Relaxed surfaces of Ti3Ru5B2 (P4/mbm)

Miller indices refer to the conventional cell with roughly a = 9.1 Å, c = 3.0 Å. A slab's termination, or an adsorbate's site, needn't be the most stable one. Unless it was free, the lattice is the bulk crystal's, which may come from another functional.

A (100) slab (8 B, 20 Ru and 12 Ti atoms), relaxed in r2SCAN:
40
Lattice="2.9996 0 0 0 9.1857 0 0 0 32.4102" pbc="T T F"
Ru 1.5 0.857 7.438
Ti 0 2.693 8.033
B 0 5.848 8.512
Ru 1.5 7.215 8.59
Ru 1.5 4.559 9.205
Ti 0 9.146 9.292
Ru 1.5 1.935 10.057
B 0 3.441 10.492
Ti 0 6.211 11.002
Ru 1.5 8.469 11.253
Ru 1.5 3.975 11.896
Ti 0 1.614 12.366
B 0 8.06 12.778
Ru 1.5 6.57 13.247
Ru 1.5 0.006 13.893
Ti 0 4.608 13.915
Ru 1.5 2.636 14.546
B 0 1.156 15.051
Ti 0 7.581 15.529
Ru 1.5 5.272 15.892
Ru 1.5 0.679 16.518
Ti 0 2.988 16.881
B 0 5.749 17.36
Ru 1.5 7.228 17.864
Ti 0 0.015 18.495
Ru 1.5 4.599 18.517
Ru 1.5 1.977 19.163
B 0 3.467 19.632
Ti 0 6.207 20.044
Ru 1.5 8.567 20.514
Ru 1.5 3.876 21.157
Ti 0 1.618 21.408
B 0 8.034 21.918
Ru 1.5 6.528 22.353
Ti 0 4.553 23.118
Ru 1.5 9.152 23.205
Ru 1.5 2.622 23.82
B 0 1.255 23.899
Ti 0 7.285 24.377
Ru 1.5 5.45 24.972

A (210) slab (12 B, 30 Ru and 18 Ti atoms), relaxed in r2SCAN with the first 20 atoms held:
60
Lattice="2.9996 0 0 0 20.5399 0 0 0 26.2862" pbc="T T F"
B 0 4.631 11.544
Ru 1.5 8.813 11.482
Ru 1.5 11.751 11.458
B 0 20.03 11.532
Ru 1.5 18.491 11.778
Ru 1.5 6.162 12.055
Ti 0 16.432 12.055
Ru 1.5 14.373 12.332
Ru 1.5 3.511 12.628
B 0 7.693 12.565
B 0 12.834 12.578
Ru 1.5 0.573 12.651
Ti 0 10.165 13.389
Ti 0 19.205 14.004
Ti 0 2.054 14.109
Ru 1.5 7.939 14.103
Ru 1.5 12.324 14.109
Ru 1.5 16.709 14.114
Ti 0 5.442 14.213
Ti 0 14.483 14.828
Ru 1.5 19.864 7.403
Ru 1.5 17.313 7.608
Ru 1.5 6.164 7.845
B 0 7.601 7.773
Ti 0 4.005 7.898
B 0 12.976 7.91
Ru 1.5 14.445 7.922
Ru 1.5 2.074 8.313
B 0 0.409 8.355
B 0 16.031 8.383
Ru 1.5 8.856 8.502
Ru 1.5 11.701 8.509
Ti 0 18.374 9.411
Ru 1.5 0.001 9.991
Ru 1.5 4.383 9.987
Ti 0 6.88 9.996
Ti 0 10.286 10.044
Ru 1.5 16.11 10.011
Ti 0 13.746 10.145
Ti 0 2.158 10.749
Ru 1.5 0.578 15.598
Ru 1.5 3.529 15.607
B 0 11.877 15.605
B 0 16.952 15.614
Ru 1.5 10.292 15.877
Ti 0 8.197 16.192
Ru 1.5 18.499 16.168
Ru 1.5 6.108 16.441
B 0 4.504 16.843
B 0 20.074 16.787
Ru 1.5 12.889 16.859
Ru 1.5 15.855 16.868
Ti 0 1.995 17.274
Ti 0 10.805 17.846
Ti 0 17.887 18.056
Ru 1.5 8.469 18.23
Ti 0 14.367 18.185
Ru 1.5 20.256 18.242
Ru 1.5 4.066 18.307
Ti 0 6.312 18.542

A (110) slab (8 B, 20 Ru and 12 Ti atoms), relaxed in r2SCAN:
40
Lattice="2.9996 0 0 0 12.9906 0 0 0 27.6906" pbc="T T F"
Ti 0 0.135 7.496
Ru 1.5 1.833 8.355
Ru 1.5 4.908 8.519
Ti 0 9.682 8.632
B 0 3.491 8.909
Ru 1.5 7.389 9.114
Ru 1.5 12 9.119
B 0 8.016 10.486
Ru 1.5 3.22 10.6
Ru 1.5 9.719 10.627
B 0 11.339 10.62
Ti 0 0.955 10.661
Ti 0 5.456 10.696
Ru 1.5 7.391 11.928
Ru 1.5 12.08 11.942
B 0 3.187 12.188
Ru 1.5 1.837 12.947
Ru 1.5 4.592 12.941
Ti 0 9.712 12.935
Ti 0 6.467 13.819
Ti 0 12.962 13.872
Ru 1.5 8.332 14.744
Ru 1.5 11.088 14.75
Ti 0 3.216 14.756
B 0 9.682 15.502
Ru 1.5 5.584 15.748
Ru 1.5 0.896 15.763
Ti 0 7.451 17.029
Ti 0 11.951 16.994
Ru 1.5 3.224 17.064
B 0 4.844 17.071
Ru 1.5 9.715 17.09
B 0 1.521 17.204
Ru 1.5 0.894 18.576
Ru 1.5 5.505 18.571
B 0 9.986 18.782
Ti 0 3.186 19.059
Ru 1.5 11.403 19.172
Ru 1.5 8.328 19.336
Ti 0 6.631 20.195

A (310) slab (16 B, 40 Ru and 24 Ti atoms), relaxed in r2SCAN with the first 29 atoms held:
80
Lattice="2.9996 0 0 0 29.0479 0 0 0 25.9011" pbc="T T F"
Ti 0 12.054 10.854
B 0 2.914 11.002
Ru 1.5 14.541 11.099
Ru 1.5 7.062 11.532
Ru 1.5 27.788 11.524
Ru 1.5 4.357 11.724
Ru 1.5 18.881 11.724
Ru 1.5 1.652 11.916
Ru 1.5 9.974 11.924
Ru 1.5 23.221 12.349
B 0 5.8 12.446
Ti 0 25.708 12.594
Ti 0 20.916 12.742
Ti 0 0 13.176
B 0 10.888 13.186
Ru 1.5 12.446 13.16
Ti 0 14.524 13.176
Ru 1.5 16.602 13.193
B 0 18.159 13.167
Ti 0 8.132 13.611
Ti 0 3.34 13.759
B 0 23.247 13.907
Ru 1.5 5.826 14.003
Ru 1.5 19.073 14.429
Ru 1.5 27.396 14.437
Ru 1.5 10.167 14.629
Ru 1.5 24.691 14.629
Ru 1.5 1.26 14.829
Ru 1.5 21.986 14.821
Ti 0 2.97 7.252
Ru 1.5 0.915 7.541
Ti 0 17.418 7.461
Ru 1.5 4.998 7.553
B 0 6.445 7.694
B 0 28.579 7.683
Ti 0 20.894 8.236
Ru 1.5 23.241 8.183
Ti 0 25.365 8.171
B 0 11.641 8.548
Ru 1.5 7.554 8.591
Ru 1.5 15.924 8.724
Ru 1.5 27.512 8.71
Ru 1.5 13.094 8.818
Ru 1.5 18.785 8.912
Ru 1.5 10.321 8.992
Ru 1.5 2.911 9.424
B 0 14.547 9.507
Ti 0 5.356 9.789
Ti 0 0.622 9.934
Ti 0 8.707 10.338
B 0 19.535 10.316
Ru 1.5 21.152 10.289
Ti 0 23.216 10.269
Ru 1.5 25.307 10.323
B 0 26.899 10.273
Ti 0 16.815 10.774
Ru 1.5 14.536 15.265
Ti 0 16.94 15.449
Ti 0 12.272 15.507
B 0 26.122 15.459
Ru 1.5 3.677 16.046
Ti 0 5.794 16.113
Ru 1.5 7.895 16.05
B 0 9.583 16.116
B 0 2.023 16.213
Ti 0 20.381 16.182
Ti 0 28.5 16.298
Ti 0 23.501 16.484
B 0 14.322 16.916
Ru 1.5 26.278 16.931
Ru 1.5 18.61 17.299
Ru 1.5 10.347 17.39
Ru 1.5 12.936 17.488
Ru 1.5 15.862 17.548
Ru 1.5 1.383 17.593
Ru 1.5 21.856 17.616
B 0 17.301 17.809
Ti 0 8.193 18.044
Ru 1.5 5.733 18.149
Ti 0 3.582 18.151

A (311) slab (20 B, 50 Ru and 30 Ti atoms), relaxed in r2SCAN:
100
Lattice="9.6631 0 0 -2.7935 12.5521 0 0 0 25.1094" pbc="T T F"
Ru 6.432 1.977 7.763
B 5.742 8.264 7.91
Ru 6.61 6.408 8.015
Ti 1.42 10.28 8.226
Ti 4.379 11.706 8.245
Ru 4.539 0.269 8.29
B 4.333 2.428 8.324
Ti 7.977 3.965 8.306
Ti 2.073 1.241 8.378
B 1.462 5.657 8.408
Ru 3.819 9.049 8.372
Ru 2.751 4.006 8.472
Ru 6.422 10.227 8.471
Ru 1.584 7.724 8.628
Ru -0.875 11.238 8.64
B -2.718 12.345 8.741
Ru 8.786 1.628 8.832
Ti 4.253 6.25 8.902
Ti -1.363 8.15 8.914
Ru 5.436 3.949 9.346
Ru -0.414 5.768 9.369
B 4.86 10.073 9.97
Ti 6.25 1.323 10.096
Ru 5.767 8.151 10.064
Ti 1.014 3.309 10.234
Ru 3.602 2.126 10.336
Ru 2.943 11.07 10.293
B 3.536 4.282 10.415
Ti 6.879 5.832 10.422
Ru 2.005 5.856 10.521
B 0.522 7.456 10.452
Ti 0.643 12.109 10.467
Ru 5.472 12.127 10.514
Ru 1.079 0.623 10.615
Ru 0.482 9.583 10.564
Ru 7.975 3.576 10.849
Ti 3.101 8.321 10.791
Ti -2.172 10.289 10.917
B 8.878 1.614 10.982
Ru 4.543 5.905 11.505
Ru -1.383 7.726 11.473
B 3.913 12.001 12.037
Ti 5.388 3.371 12.076
Ru 4.814 10.05 12.118
Ti 0.042 5.276 12.233
Ru 4.838 0.434 12.43
Ru 2.715 4.052 12.404
B -0.434 9.342 12.545
Ti 2.504 1.497 12.555
Ru 7.335 1.497 12.555
B 2.648 6.204 12.564
Ru 1.107 7.773 12.555
Ti 5.939 7.773 12.555
Ru 0.169 2.56 12.679
Ru -0.501 11.494 12.705
Ti 2.171 10.271 12.876
Ru 7.063 5.496 12.991
Ti 6.489 12.176 13.033
B 7.964 3.546 13.073
Ru 3.597 7.82 13.637
Ru 7.334 9.641 13.605
B 5.792 1.381 14.128
Ti 4.386 5.257 14.193
Ti -0.887 7.225 14.319
Ru 3.902 11.97 14.261
Ru 3.929 2.371 14.494
Ru 1.732 5.964 14.546
Ti 1.571 3.438 14.642
Ru 6.405 3.419 14.595
Ru 0.209 9.69 14.588
B 1.692 8.09 14.657
Ti 4.998 9.714 14.687
B -1.322 11.265 14.695
Ru 1.405 0.868 14.773
Ru -0.729 4.476 14.817
Ti 1.2 12.237 14.875
Ti 8.42 1.671 15.014
Ru 6.11 7.396 15.046
B 7.017 5.473 15.14
Ru 2.628 9.778 15.74
Ru 6.441 11.598 15.763
Ti 3.577 7.397 16.195
Ti -2.039 9.296 16.207
Ru 5.885 1.366 16.278
B 4.932 3.201 16.369
Ru 3.089 4.309 16.47
Ru 0.63 7.822 16.481
Ru 5.455 5.32 16.638
Ru -0.537 11.54 16.638
Ti 2.934 1.753 16.732
Ru 8.058 6.498 16.737
B 0.752 9.889 16.701
B 0.675 0.567 16.785
Ru 0.469 2.725 16.82
Ti 3.9 11.582 16.804
Ti 7.498 3.84 16.865
Ti 0.794 5.267 16.883
Ru 5.267 9.138 17.094
B 6.135 7.283 17.2
Ru 8.238 1.017 17.346
